Relaxed point defects in CdZnMg6O8 (Fm-3m)

Each is one defect in a periodic cell, named by the atoms that it adds and removes. Nearby atoms may have rearranged, and its site needn't be the most stable one. Unless it was free, the lattice is the bulk crystal's, which may come from another functional.

Mg in place of one O atom (Cd6Mg37O47Zn6, charge +4), relaxed in r2SCAN:
96
Lattice="8.6017 -4.3009 4.3009 8.6017 4.3009 -4.3009 4.3009 8.6017 4.3009" pbc="T T T"
O 10.582 6.437 -2.168
O 8.599 4.271 -2.121
Mg 10.626 4.281 -1.938
Mg 6.741 2.324 -0.248
Cd 12.901 4.28 -0.071
O 4.064 1.918 -0.015
Mg 10.762 2.102 0.008
O 12.88 2.063 -0.046
Mg 15.008 2.066 0.012
O 8.671 2.217 -0.047
Cd 4.302 4.254 -0.022
O 6.517 4.279 -0.04
Zn 8.603 4.317 0.018
O 10.659 4.313 0.043
O 15.12 4.258 -0.036
O 8.54 6.361 0.001
Mg 15.049 6.435 0.014
O 12.816 6.508 0.025
O 10.809 8.585 -0.03
O 12.935 10.699 -0.015
O 6.277 0.022 0.053
Mg 10.618 6.434 0.121
Zn 12.869 8.626 0.054
Zn 5.279 1.189 1.302
O 4.003 -0.083 1.9
O 17.155 4.308 2.046
Mg 10.775 0.009 2.105
O 12.886 -0.043 2.062
Mg 15.011 0.011 2.069
O 10.755 2.137 2.133
Mg 12.878 2.146 2.129
O 15.03 2.117 2.108
Mg 17.135 2.157 2.138
Mg 6.436 4.287 2.124
O 8.573 4.284 2.062
Mg 10.754 4.274 2.144
Mg 15.015 4.289 2.116
Mg 19.218 4.448 2.134
Mg 8.531 6.387 2.118
Mg 12.876 6.418 2.145
O 15.017 6.438 2.119
Mg 17.158 6.471 2.133
Mg 10.746 8.592 2.096
O 12.86 8.598 2.078
O 10.738 10.728 2.112
Mg 12.949 10.725 2.082
Mg 17.135 10.687 2.123
O 15.013 10.751 2.085
O 8.708 -0.059 2.222
Mg 8.673 2.149 2.154
O 6.564 2.183 2.162
O 12.875 4.292 2.17
O 4.247 4.361 2.216
O 6.413 6.454 2.166
O 10.69 6.471 2.185
Mg 15.031 8.545 2.161
O 8.481 8.562 2.203
O 17.165 8.593 2.201
Mg 6.811 -0.308 2.343
Mg 3.812 2.515 2.469
Mg 8.55 8.396 4.097
Mg 15.011 2.119 4.227
Zn 12.872 4.267 4.224
O 14.947 4.279 4.201
Mg 15.037 6.447 4.232
O 8.609 -2.116 4.261
Mg 10.646 -1.94 4.283
Zn 8.621 0.029 4.327
O 10.68 0.041 4.314
O 8.588 2.055 4.278
Mg 10.762 2.155 4.281
O 12.898 2.202 4.28
O 6.328 4.209 4.274
Cd 8.596 4.262 4.283
O 10.821 4.286 4.292
Cd 17.182 4.291 4.263
Mg 6.392 6.183 4.277
Mg 10.762 6.368 4.289
O 12.881 6.355 4.294
O 8.46 6.499 4.259
O 17.178 6.509 4.283
Mg 19.32 6.471 4.275
Cd 4.34 8.59 4.279
Cd 12.883 8.577 4.29
O 15.113 8.576 4.281
Zn 17.185 8.578 4.274
O 19.302 8.581 4.278
Mg 15.001 4.257 6.171
O 10.725 2.178 6.447
Mg 12.88 2.154 6.414
Mg 10.724 4.273 6.44
O 12.953 4.267 6.384
Mg 12.983 6.339 6.403
O 10.748 6.39 6.428
Mg 17.145 6.426 6.393
O 15.042 6.368 6.468

Mg in place of one O atom (Cd6Mg37O47Zn6, charge -2), loosely relaxed in r2SCAN:
96
Lattice="8.6017 -4.3009 4.3009 8.6017 4.3009 -4.3009 4.3009 8.6017 4.3009" pbc="T T T"
Cd 8.658 4.414 -4.218
Mg 8.485 2.134 -2.09
O 10.702 2.137 -2.081
O 8.4 4.195 -1.997
Mg 10.382 4.098 -1.841
O 4.427 1.81 -0.289
Cd 12.753 4.552 -0.262
O 10.837 8.568 -0.054
Cd 8.634 -0.01 0.03
O 10.848 0.016 0.027
Zn 12.921 0.032 0.036
O 14.971 0.012 0.007
Mg 6.397 2.116 0.016
O 12.885 2.134 0.012
O 8.502 2.204 0.04
Mg 14.958 2.188 -0.019
O 6.425 4.307 0.027
O 15.035 4.325 0.014
O 8.559 6.345 -0.018
Mg 10.725 6.415 -0.01
Mg 10.769 2.124 0.067
O 10.509 4.132 0.147
Zn 8.474 4.267 0.073
O 12.887 10.807 0.097
Mg 15.151 6.469 0.159
Zn 12.938 8.801 0.173
Cd 4.148 4.034 0.25
O 13.176 6.77 0.328
Mg 3.333 1.317 1.307
O 4.425 -0.281 1.817
O 17.152 4.325 2.041
Mg 6.4 0.004 2.113
O 12.88 0.005 2.125
Mg 10.773 0.06 2.12
Mg 17.125 2.123 2.149
O 8.584 4.322 2.109
Mg 10.769 4.269 2.14
Mg 14.983 4.292 2.128
Mg 8.609 6.43 2.086
O 10.761 6.429 2.109
O 6.502 6.533 2.125
O 8.626 8.524 2.088
Mg 6.469 8.604 2.136
Mg 10.759 8.588 2.11
O 10.724 10.719 2.097
O 8.506 0.017 2.204
Mg 14.956 -0.018 2.194
O 10.729 2.147 2.154
O 6.518 2.23 2.243
Mg 8.57 2.164 2.164
Mg 12.891 2.162 2.159
O 15.025 2.15 2.151
O 12.892 4.296 2.176
Mg 6.549 4.456 2.175
Mg 12.908 6.424 2.214
Mg 17.214 6.473 2.205
Mg 15.047 8.628 2.19
O 12.873 8.686 2.155
Mg 17.2 10.702 2.169
O 15.113 6.465 2.252
O 17.209 8.612 2.271
O 4.563 4.636 2.48
Mg 4.652 2.731 2.735
O 8.393 -2.012 4.126
Mg 10.374 -1.864 4.064
O 10.505 0.138 4.129
Zn 8.743 8.398 4.08
Cd 17.194 4.277 4.221
O 8.618 6.442 4.182
O 10.754 8.53 4.234
O 6.592 8.584 4.238
Zn 8.477 0.061 4.269
Mg 10.774 2.138 4.285
Mg 14.984 2.125 4.298
O 12.888 2.177 4.302
Cd 8.641 4.281 4.332
O 10.851 4.272 4.288
Zn 12.901 4.257 4.275
O 14.954 4.302 4.29
O 12.886 6.346 4.278
Mg 10.743 6.414 4.272
Mg 15.058 6.443 4.306
Mg 6.469 6.498 4.32
O 17.212 6.526 4.318
Mg 19.371 6.486 4.307
O 8.588 2.102 4.365
O 6.454 4.414 4.417
Mg 10.723 0.006 6.413
O 12.895 4.299 6.392
O 10.726 6.387 6.397
Mg 12.792 6.427 6.358
Mg 17.218 6.447 6.391
O 14.983 6.474 6.389
O 10.746 2.151 6.466
Mg 12.932 2.238 6.453
Mg 10.762 4.297 6.479

Mg in place of one O atom (Cd6Mg37O47Zn6, charge +3, atomic moments summing to 0.5 μB), loosely relaxed in r2SCAN:
96
Lattice="8.6017 -4.3009 4.3009 8.6017 4.3009 -4.3009 4.3009 8.6017 4.3009" pbc="T T T"
O 8.573 4.27 -2.094
O 10.594 6.455 -2.148
Mg 10.63 4.276 -1.983
Mg 6.74 2.341 -0.262
Cd 12.896 4.273 -0.054
O 6.267 0.008 0.024
O 4.083 1.947 -0.027
Mg 15.042 2.045 0.015
Mg 10.76 2.101 -0.004
O 12.893 2.054 -0.039
O 8.662 2.213 -0.037
Cd 4.294 4.263 -0.029
O 6.511 4.283 -0.032
Zn 8.607 4.321 0.009
O 10.662 4.309 0.029
O 15.116 4.271 -0.023
O 8.54 6.365 0.003
Mg 15.046 6.436 0.021
O 12.828 6.509 0.03
O 10.803 8.577 -0.023
O 12.897 10.671 -0.016
Mg 10.618 6.436 0.106
Zn 12.865 8.625 0.057
Zn 5.296 1.167 1.244
O 4.043 -0.078 1.939
Mg 15.042 0.015 2.049
Mg 10.769 -0.004 2.102
O 12.897 -0.039 2.053
O 10.755 2.134 2.129
Mg 12.885 2.139 2.129
O 15.03 2.126 2.117
Mg 17.133 2.152 2.14
Mg 6.432 4.293 2.126
O 8.574 4.279 2.058
Mg 10.751 4.274 2.145
Mg 15.015 4.29 2.123
O 17.153 4.311 2.054
Mg 19.221 4.424 2.137
O 6.411 6.431 2.141
Mg 8.536 6.392 2.117
Mg 12.87 6.423 2.148
O 15.02 6.441 2.125
Mg 17.168 6.47 2.139
Mg 10.717 8.589 2.113
O 12.852 8.593 2.082
O 10.731 10.73 2.11
Mg 12.936 10.724 2.08
O 15.012 10.727 2.106
Mg 17.143 10.682 2.128
O 8.689 -0.043 2.217
Mg 8.668 2.148 2.152
O 6.543 2.175 2.164
O 4.247 4.347 2.214
O 12.875 4.291 2.179
O 10.689 6.46 2.174
O 8.494 8.568 2.209
Mg 15.032 8.554 2.165
O 17.177 8.588 2.207
Mg 6.794 -0.304 2.361
Mg 3.843 2.494 2.465
Mg 8.397 8.416 4.115
Mg 15.009 2.121 4.242
Zn 12.865 4.271 4.236
O 14.942 4.284 4.217
Mg 15.035 6.452 4.243
O 8.577 -2.092 4.26
Mg 10.642 -1.984 4.276
Zn 8.622 0.017 4.331
O 10.676 0.026 4.307
O 8.586 2.051 4.278
Mg 10.757 2.154 4.279
O 12.89 2.2 4.274
O 6.33 4.222 4.276
Cd 8.59 4.262 4.288
O 10.81 4.289 4.284
Cd 17.175 4.297 4.269
Mg 6.381 6.225 4.274
Mg 10.73 6.386 4.285
O 12.867 6.362 4.285
O 8.479 6.504 4.262
O 17.189 6.516 4.28
Mg 19.351 6.484 4.273
Cd 4.55 8.587 4.276
Cd 12.879 8.577 4.289
O 15.116 8.578 4.28
Zn 17.213 8.578 4.273
O 19.362 8.579 4.275
Mg 14.986 4.259 6.212
Mg 12.87 2.147 6.416
O 10.722 2.164 6.436
O 12.91 4.267 6.353
Mg 12.956 6.342 6.399
O 10.738 6.397 6.428
O 15.031 6.397 6.435
Mg 17.148 6.433 6.387
Mg 10.756 4.272 6.455

Mg in place of one O atom (Cd6Mg37O47Zn6, charge -1, atomic moments summing to 0.5 μB), loosely relaxed in r2SCAN:
96
Lattice="8.6017 -4.3009 4.3009 8.6017 4.3009 -4.3009 4.3009 8.6017 4.3009" pbc="T T T"
Cd 8.637 4.385 -4.25
Mg 8.494 2.123 -2.104
O 10.699 2.12 -2.092
O 8.436 4.217 -2.019
Mg 10.412 4.067 -1.843
O 4.435 1.841 -0.263
Cd 12.785 4.447 -0.184
O 2.276 0.02 -0.012
Cd 8.623 -0.012 0.027
O 10.842 0.01 0.019
Zn 12.919 0.023 0.033
O 14.977 0.015 0.003
Mg 6.419 2.124 0.007
O 12.884 2.121 0.012
O 8.532 2.211 0.03
Mg 14.973 2.176 -0.015
O 6.441 4.308 0.033
O 15.045 4.331 0.01
O 8.568 6.348 -0.015
Mg 10.75 6.414 0.018
O 10.851 8.583 -0.034
Mg 10.756 2.113 0.076
O 10.548 4.16 0.149
Zn 8.49 4.281 0.067
O 12.903 10.79 0.076
Cd 4.167 4.08 0.174
Mg 15.128 6.458 0.155
Zn 12.92 8.78 0.155
O 13.073 6.674 0.268
Mg 3.295 1.307 1.273
O 4.408 -0.227 1.892
O 17.173 4.303 2.043
Mg 6.416 -0.003 2.127
O 12.884 0.004 2.118
Mg 10.76 0.073 2.108
O 8.578 4.324 2.107
Mg 14.99 4.295 2.138
Mg 8.609 6.436 2.098
O 10.749 6.434 2.137
O 6.491 6.531 2.15
O 8.615 8.539 2.106
Mg 10.76 8.587 2.12
O 12.883 8.645 2.14
O 10.735 10.723 2.103
O 8.526 0.013 2.213
Mg 14.973 -0.01 2.18
Mg 17.122 2.138 2.153
O 6.493 2.212 2.226
Mg 8.575 2.163 2.167
O 10.73 2.157 2.157
Mg 12.894 2.156 2.164
O 15.03 2.156 2.151
Mg 10.755 4.275 2.163
O 12.889 4.293 2.181
Mg 6.532 4.457 2.165
Mg 12.906 6.431 2.215
O 15.094 6.466 2.233
Mg 17.217 6.467 2.191
Mg 15.053 8.622 2.192
Mg 17.2 10.712 2.157
O 17.202 8.61 2.263
O 4.489 4.604 2.422
Mg 4.643 2.713 2.691
Mg 10.403 -1.837 4.031
O 10.515 0.157 4.144
Zn 8.75 8.414 4.094
O 8.431 -2.024 4.18
Cd 17.208 4.281 4.232
O 8.599 6.459 4.235
Zn 8.485 0.066 4.282
Mg 14.988 2.138 4.294
Mg 10.758 2.161 4.288
O 12.889 2.182 4.301
Cd 8.613 4.286 4.331
O 10.839 4.283 4.298
Zn 12.905 4.262 4.279
O 14.967 4.3 4.286
O 12.887 6.348 4.284
Mg 10.753 6.41 4.28
Mg 15.058 6.445 4.305
Mg 6.46 6.488 4.324
O 17.212 6.525 4.305
Mg 19.363 6.491 4.3
O 10.741 8.54 4.26
O 8.574 2.105 4.351
O 6.405 4.358 4.377
Mg 10.763 0.04 6.408
O 12.902 4.312 6.388
Mg 15.068 4.315 6.429
O 10.729 6.401 6.41
Mg 12.798 6.435 6.367
Mg 17.217 6.441 6.392
O 14.989 6.48 6.386
O 10.747 2.167 6.462
Mg 12.926 2.24 6.451
Mg 10.752 4.298 6.471

Cd in place of one O atom (Cd7Mg36O47Zn6, charge -2), loosely relaxed in r2SCAN:
96
Lattice="8.6017 -4.3009 4.3009 8.6017 4.3009 -4.3009 4.3009 8.6017 4.3009" pbc="T T T"
O 6.505 2.205 -2.19
O 10.751 2.145 -2.143
Mg 10.714 4.144 -2.149
O 8.568 4.282 -2.056
Cd 11.07 6.687 -1.968
O 4.575 1.904 -0.265
Cd 12.774 4.453 -0.18
Mg 6.565 2.158 -0.123
Cd 8.709 8.479 -0.138
Zn 12.831 8.545 -0.058
O 10.848 0.022 0.03
Zn 12.903 0.018 0.04
O 14.963 0.029 0.01
Cd 17.194 0.03 0.012
Mg 10.762 2.138 0.044
O 12.903 2.117 0.008
O 8.604 2.199 -0.022
Mg 15.005 2.17 -0.003
O 6.44 4.272 0
Zn 8.528 4.253 0.026
O 15.065 4.278 -0.029
Mg 6.37 6.405 0.041
Mg 15.02 6.468 0.012
O 12.915 10.743 0.028
Cd 4.134 4.095 0.18
O 10.573 4.144 0.203
O 8.407 6.28 0.187
O 13.019 6.581 0.247
O 10.854 8.793 0.157
Mg 10.499 6.194 0.323
Mg 4.682 1.711 1.725
O 4.583 -0.261 1.935
O 16.996 4.566 2.002
Mg 6.571 -0.14 2.147
Mg 10.769 0.043 2.148
O 12.895 0.006 2.127
O 6.538 2.094 2.105
O 10.748 2.156 2.147
O 8.542 4.266 2.109
Mg 14.981 4.35 2.124
O 8.596 8.547 2.132
Mg 6.487 8.565 2.088
O 12.908 8.646 2.098
Mg 14.998 8.629 2.137
Mg 8.662 10.723 2.068
Mg 12.884 10.732 2.111
O 8.606 -0.047 2.201
Mg 14.993 -0.006 2.191
Mg 8.595 2.148 2.153
Mg 12.909 2.147 2.155
Mg 17.062 2.125 2.192
O 15.04 2.15 2.152
Mg 10.765 4.231 2.21
Mg 6.415 4.299 2.161
O 12.901 4.284 2.193
Mg 8.495 6.423 2.21
O 10.716 6.397 2.24
O 6.427 6.487 2.181
Mg 12.913 6.455 2.205
O 15.023 6.533 2.224
Mg 17.091 6.575 2.182
Mg 10.764 8.611 2.155
Mg 17.229 10.696 2.16
O 4.425 4.559 2.301
O 17.184 8.637 2.251
Mg 10.735 -2.199 4.12
O 10.553 0.247 4.146
Mg 10.768 2.231 4.231
Zn 8.623 8.495 4.183
O 10.743 8.522 4.246
O 8.566 -2.068 4.257
Zn 8.537 0.018 4.279
O 8.53 2.114 4.274
O 12.892 2.196 4.29
O 6.372 4.321 4.328
Cd 8.586 4.29 4.318
O 10.834 4.298 4.296
Zn 12.936 4.27 4.274
O 15.008 4.296 4.288
O 12.923 6.339 4.309
Mg 6.4 6.416 4.276
Mg 10.757 6.425 4.295
Mg 15.088 6.427 4.312
O 8.575 6.477 4.276
O 17.199 6.524 4.306
Mg 19.373 6.496 4.323
O 6.532 8.571 4.255
Cd 12.939 8.574 4.293
Mg 10.46 0.371 6.213
O 10.707 2.283 6.434
O 12.925 4.301 6.367
O 10.812 6.361 6.432
Mg 12.911 6.407 6.418
O 15.06 6.439 6.426
Mg 12.918 2.21 6.463
Mg 10.766 4.313 6.455

Cd in place of one O atom (Cd7Mg36O47Zn6, charge -4), loosely relaxed in r2SCAN:
96
Lattice="8.6017 -4.3009 4.3009 8.6017 4.3009 -4.3009 4.3009 8.6017 4.3009" pbc="T T T"
Cd 8.84 4.624 -4.068
Cd 10.566 6.661 -2.362
O 6.44 2.172 -2.163
Mg 8.542 2.188 -2.164
O 10.769 2.18 -2.136
Mg 10.885 4.181 -2.048
O 8.26 4.147 -1.913
Mg 8.246 6.124 -1.822
Mg 11.093 8.976 -1.815
Mg 2.49 1.818 -0.373
O 4.476 1.902 -0.356
Cd 8.842 8.369 -0.322
O 10.837 0.035 -0.017
Zn 12.908 -0.002 0.02
O 14.98 0.058 0.024
Mg 6.439 2.137 -0.025
Mg 10.729 2.133 0.035
O 12.87 2.063 -0.001
O 8.567 2.198 0.028
Mg 14.944 2.154 0.028
Cd 12.843 4.298 0.004
O 14.997 4.293 0.009
O 6.3 4.224 0.079
Zn 8.531 4.218 0.084
O 10.64 4.205 0.097
Mg 10.882 6.345 0.122
Mg 15.154 6.355 0.103
O 13.04 6.551 0.144
Zn 12.984 8.638 0.071
O 12.964 10.93 0.063
O 8.261 6.216 0.156
O 10.993 8.953 0.169
Cd 4.002 4.045 0.258
O 16.802 4.689 2.007
O 8.663 8.54 1.975
O 4.438 -0.142 2.051
O 8.584 -0.002 2.116
Mg 10.726 0 2.074
O 12.845 -0.025 2.093
O 10.744 2.223 2.079
O 8.566 4.274 2.103
Mg 14.943 4.272 2.148
O 10.769 6.438 2.123
O 6.44 6.465 2.131
Mg 8.542 6.466 2.114
Mg 10.732 8.667 2.124
O 12.923 8.682 2.1
Mg 6.552 -0.101 2.247
Mg 14.86 -0.072 2.245
O 6.453 2.121 2.181
Mg 8.605 2.063 2.238
Mg 12.819 2.082 2.22
O 14.899 2.101 2.201
Mg 6.439 4.327 2.165
Mg 10.729 4.267 2.169
O 12.87 4.302 2.239
Mg 12.939 6.479 2.186
O 14.977 6.603 2.199
Mg 17.196 6.559 2.152
O 17.197 8.648 2.243
Mg 15.05 8.652 2.161
Mg 4.46 1.989 2.314
O 4.477 4.657 2.401
O 8.202 -2.005 3.914
O 10.605 0.346 3.955
O 6.692 8.434 3.952
O 14.98 4.278 4.244
Mg 15.124 6.396 4.231
Mg 6.431 6.479 4.237
O 8.622 6.503 4.222
O 10.702 8.547 4.216
O 8.585 2.184 4.304
Mg 10.725 2.227 4.302
O 12.845 2.208 4.327
Cd 8.608 4.327 4.314
O 10.837 4.319 4.267
Zn 12.907 4.282 4.305
Mg 10.748 6.442 4.252
O 12.895 6.359 4.256
O 17.231 6.527 4.251
Zn 8.683 8.533 4.264
Cd 12.909 8.589 4.274
Mg 14.86 2.058 4.375
O 6.402 4.387 4.357
Mg 19.439 6.651 4.369
Zn 9.039 -0.47 4.774
Mg 15.138 4.234 6.253
O 10.676 6.404 6.301
O 15.088 6.413 6.294
Mg 17.275 6.374 6.259
Mg 12.895 6.451 6.345
O 12.93 4.352 6.377
Mg 8.638 6.417 6.423
O 10.787 2.308 6.491
Mg 12.974 2.344 6.53
Mg 10.823 4.371 6.507

Cd in place of one O atom (Cd7Mg36O47Zn6, charge -1, atomic moments summing to 1.7 μB), loosely relaxed in r2SCAN:
96
Lattice="8.6017 -4.3009 4.3009 8.6017 4.3009 -4.3009 4.3009 8.6017 4.3009" pbc="T T T"
Cd 8.661 4.375 -4.239
Mg 10.783 4.034 -2.165
Cd 10.699 6.465 -2.169
O 8.448 4.184 -2.043
O 4.409 2.028 -0.14
Cd 12.847 4.341 -0.053
Cd 8.665 8.528 -0.085
O 10.833 0 0.004
O 14.978 0.005 -0.001
Mg 10.746 2.118 0.032
O 12.89 2.073 -0.014
Mg 6.484 2.156 -0.041
O 8.593 2.205 0.004
Mg 14.988 2.151 -0.049
O 6.475 4.278 0.011
Zn 8.602 4.302 -0.009
O 15.085 4.307 -0.02
Mg 15.085 6.445 0.039
Zn 12.907 8.604 0
O 12.913 10.722 0.012
Mg 10.774 10.813 0.042
Cd 4.231 4.236 0.054
O 10.651 4.187 0.103
O 8.44 6.333 0.103
O 13.011 6.551 0.133
O 10.867 8.741 0.119
Mg 10.803 6.461 0.256
O 4.414 -0.137 2.038
O 17.034 4.431 2.039
Mg 6.488 -0.052 2.145
Mg 10.747 0.028 2.118
O 12.885 -0.012 2.077
Mg 4.547 2.117 2.142
O 6.501 2.145 2.145
Mg 8.596 2.141 2.149
O 10.749 2.146 2.144
Mg 12.883 2.142 2.147
O 14.951 2.14 2.148
Mg 6.479 4.329 2.135
O 8.592 4.286 2.085
Mg 14.986 4.338 2.139
O 6.442 6.445 2.143
Mg 6.475 8.551 2.08
O 12.904 8.615 2.093
Mg 8.642 10.72 2.084
O 10.743 10.749 2.147
Mg 12.858 10.722 2.14
O 15.054 10.684 2.146
O 8.588 -0.006 2.205
Mg 14.982 -0.045 2.171
Mg 16.893 2.125 2.173
Mg 10.746 4.258 2.171
O 12.889 4.303 2.217
Mg 8.557 6.45 2.167
O 10.752 6.445 2.206
Mg 4.342 6.511 2.172
Mg 12.938 6.461 2.197
O 15.042 6.492 2.188
Mg 17.162 6.485 2.163
O 8.613 8.58 2.17
Mg 10.737 8.64 2.184
Mg 15.04 8.602 2.15
O 17.201 8.595 2.229
O 4.403 4.439 2.26
Mg 10.794 -2.195 4.009
O 8.439 -2.051 4.154
O 10.643 0.109 4.177
O 6.563 8.474 4.152
Zn 8.606 -0.028 4.317
O 8.588 2.084 4.296
Mg 14.979 2.12 4.335
Mg 10.746 2.169 4.262
O 12.884 2.213 4.301
O 6.388 4.304 4.309
Cd 8.607 4.29 4.303
O 10.832 4.285 4.289
Zn 12.904 4.287 4.296
O 14.978 4.291 4.286
Mg 6.436 6.409 4.251
Mg 10.737 6.44 4.287
O 12.901 6.361 4.297
Mg 15.077 6.433 4.293
O 8.602 6.498 4.276
O 17.212 6.512 4.293
Zn 8.602 8.589 4.285
O 10.69 8.582 4.286
Cd 12.909 8.589 4.3
Zn 17.205 8.597 4.303
O 12.91 4.299 6.379
Mg 8.635 6.397 6.43
O 10.74 6.403 6.398
Mg 12.861 6.427 6.402
O 15.054 6.439 6.365
Mg 10.813 0.282 6.494
O 10.751 2.226 6.453
Mg 10.773 4.298 6.457

Cd in place of one O atom (Cd7Mg36O47Zn6, charge -3, atomic moments summing to 0.5 μB), loosely relaxed in r2SCAN:
96
Lattice="8.6017 -4.3009 4.3009 8.6017 4.3009 -4.3009 4.3009 8.6017 4.3009" pbc="T T T"
Cd 8.826 4.573 -4.085
Cd 10.52 6.708 -2.398
O 6.448 2.165 -2.152
Mg 8.551 2.173 -2.153
O 10.767 2.169 -2.137
Mg 10.842 4.182 -2.087
O 8.284 4.147 -1.92
Mg 8.234 6.145 -1.842
Mg 11.094 8.982 -1.806
Mg 2.492 1.808 -0.38
O 4.484 1.9 -0.329
Cd 8.828 8.385 -0.272
O 10.842 0.024 -0.007
Zn 12.913 -0.007 0.021
O 14.989 0.049 0.025
Mg 6.448 2.148 -0.029
Mg 10.742 2.14 0.027
O 12.878 2.067 -0.005
Mg 14.966 2.146 0.004
O 8.581 2.196 0.035
Cd 12.871 4.296 0.005
O 15.045 4.32 -0.019
O 6.324 4.233 0.069
Zn 8.541 4.228 0.075
O 10.657 4.242 0.06
Mg 10.84 6.386 0.119
Mg 15.108 6.414 0.066
O 12.986 6.544 0.099
Zn 12.983 8.651 0.081
O 12.966 10.889 0.067
Cd 4.03 4.062 0.241
O 8.284 6.222 0.157
O 10.988 8.929 0.185
O 16.869 4.603 2.003
O 8.665 8.536 2.014
O 4.386 -0.098 2.058
Mg 10.749 0.004 2.095
O 12.853 -0.026 2.099
O 10.753 2.214 2.087
O 8.581 4.266 2.106
O 10.767 6.439 2.133
O 6.448 6.454 2.137
Mg 8.551 6.455 2.129
Mg 10.742 8.658 2.148
O 12.932 8.654 2.113
Mg 6.507 -0.065 2.188
Mg 14.875 -0.071 2.24
O 8.57 0.01 2.168
O 6.444 2.138 2.164
Mg 8.6 2.099 2.203
Mg 12.842 2.093 2.209
O 14.906 2.111 2.192
Mg 6.448 4.331 2.154
Mg 10.742 4.274 2.162
O 12.878 4.307 2.235
Mg 14.964 4.297 2.157
Mg 12.928 6.474 2.182
Mg 17.19 6.519 2.162
O 14.986 6.556 2.186
Mg 15.057 8.632 2.172
O 17.198 8.629 2.245
Mg 4.446 2.046 2.254
O 4.483 4.631 2.403
O 8.27 -2.001 4.002
O 10.589 0.294 4.007
O 6.687 8.418 3.977
Mg 6.441 6.455 4.246
O 8.631 6.489 4.25
O 8.57 2.133 4.292
Mg 10.749 2.206 4.297
O 12.853 2.202 4.328
Cd 8.62 4.301 4.321
O 10.842 4.309 4.278
Zn 12.913 4.281 4.31
O 14.988 4.276 4.253
Mg 10.756 6.431 4.271
O 12.896 6.358 4.275
Mg 15.111 6.397 4.25
O 17.228 6.512 4.258
Zn 8.682 8.522 4.251
O 10.712 8.544 4.259
Cd 12.921 8.583 4.301
Mg 14.875 2.062 4.373
O 6.411 4.343 4.36
Mg 19.437 6.635 4.38
Zn 8.741 -0.155 4.46
Mg 15.137 4.223 6.269
O 10.686 6.416 6.348
O 15.085 6.412 6.307
Mg 17.282 6.375 6.275
O 12.927 4.345 6.392
Mg 8.627 6.42 6.43
Mg 12.889 6.441 6.385
O 10.784 2.295 6.491
Mg 12.981 2.328 6.529
Mg 10.81 4.352 6.506

Zn in place of one O atom (Cd6Mg36O47Zn7, charge +2), loosely relaxed in r2SCAN:
96
Lattice="8.6017 -4.3009 4.3009 8.6017 4.3009 -4.3009 4.3009 8.6017 4.3009" pbc="T T T"
O 10.725 6.44 -2.154
O 6.432 2.118 -2.117
Mg 8.58 2.146 -2.126
Mg 12.872 2.152 -2.142
O 8.597 4.294 -2.072
Mg 10.692 4.305 -1.987
Cd 8.711 0.007 0.006
Zn 12.961 -0.002 0.003
O 4.24 2.076 0.011
Mg 10.769 2.136 0.022
O 12.913 2.069 -0.015
Mg 15.081 2.116 -0.003
Mg 6.557 2.231 -0.007
O 8.621 2.239 0.01
O 6.53 4.306 0.008
Zn 8.598 4.314 0.018
O 10.669 4.304 0.034
Cd 12.916 4.284 0.003
O 15.14 4.298 -0.003
O 8.573 6.386 0.021
Mg 10.721 6.446 0.03
Mg 15.064 6.425 0.004
O 12.869 6.499 0
Zn 12.838 8.53 -0.001
Cd 8.599 8.604 0.023
O 10.797 8.58 0.029
O 12.846 10.63 0.017
Zn 4.752 0.202 0.197
Mg 8.584 -2.126 2.146
O 4.231 0.007 2.067
Mg 10.774 0.022 2.138
O 12.917 -0.01 2.076
Mg 15.074 0.002 2.112
O 6.439 2.109 2.116
Mg 12.907 2.148 2.137
O 15.054 2.139 2.131
O 10.758 2.156 2.147
Mg 17.189 2.156 2.141
Mg 6.434 4.252 2.134
O 8.568 4.315 2.093
Mg 10.736 4.305 2.143
Mg 15.068 4.293 2.12
O 17.215 4.297 2.077
Mg 8.552 6.443 2.148
Mg 12.921 6.434 2.14
O 15.069 6.446 2.141
Mg 17.222 6.443 2.137
Mg 10.846 8.593 2.133
O 12.93 8.583 2.069
Mg 12.872 -2.137 2.154
Mg 6.567 -0.009 2.233
O 8.629 0.005 2.234
Mg 4.26 2.173 2.185
Mg 8.625 2.155 2.164
O 4.285 4.287 2.233
O 12.882 4.305 2.206
Mg 19.334 4.319 2.164
O 6.389 6.473 2.179
O 10.711 6.476 2.177
Mg 15.077 8.542 2.193
O 17.213 8.611 2.218
O 15.012 10.719 2.158
O 8.397 8.605 2.343
Zn 7.061 8.188 3.887
Mg 15.041 2.125 4.244
Zn 12.848 4.292 4.227
O 14.973 4.299 4.171
Mg 15.08 6.49 4.241
O 8.604 -2.075 4.284
Mg 10.699 -1.986 4.303
Zn 8.612 0.021 4.316
O 10.685 0.03 4.295
Cd 12.913 0.021 4.301
O 8.607 2.086 4.292
Mg 10.746 2.158 4.295
O 12.902 2.239 4.292
O 6.364 4.169 4.291
Cd 8.604 4.328 4.309
O 10.803 4.333 4.285
Mg 10.851 6.432 4.292
O 12.933 6.369 4.284
O 17.218 6.517 4.31
Mg 19.361 6.47 4.305
O 8.395 6.643 4.307
Cd 4.534 8.588 4.288
O 10.844 8.567 4.264
O 15.186 8.597 4.298
O 19.371 8.595 4.294
Mg 6.226 6.068 4.396
Mg 14.83 4.394 6.068
O 12.848 4.321 6.331
O 10.748 2.149 6.448
Mg 12.859 2.146 6.44
O 10.731 6.484 6.415
O 15.018 6.457 6.417
Mg 10.762 4.304 6.468
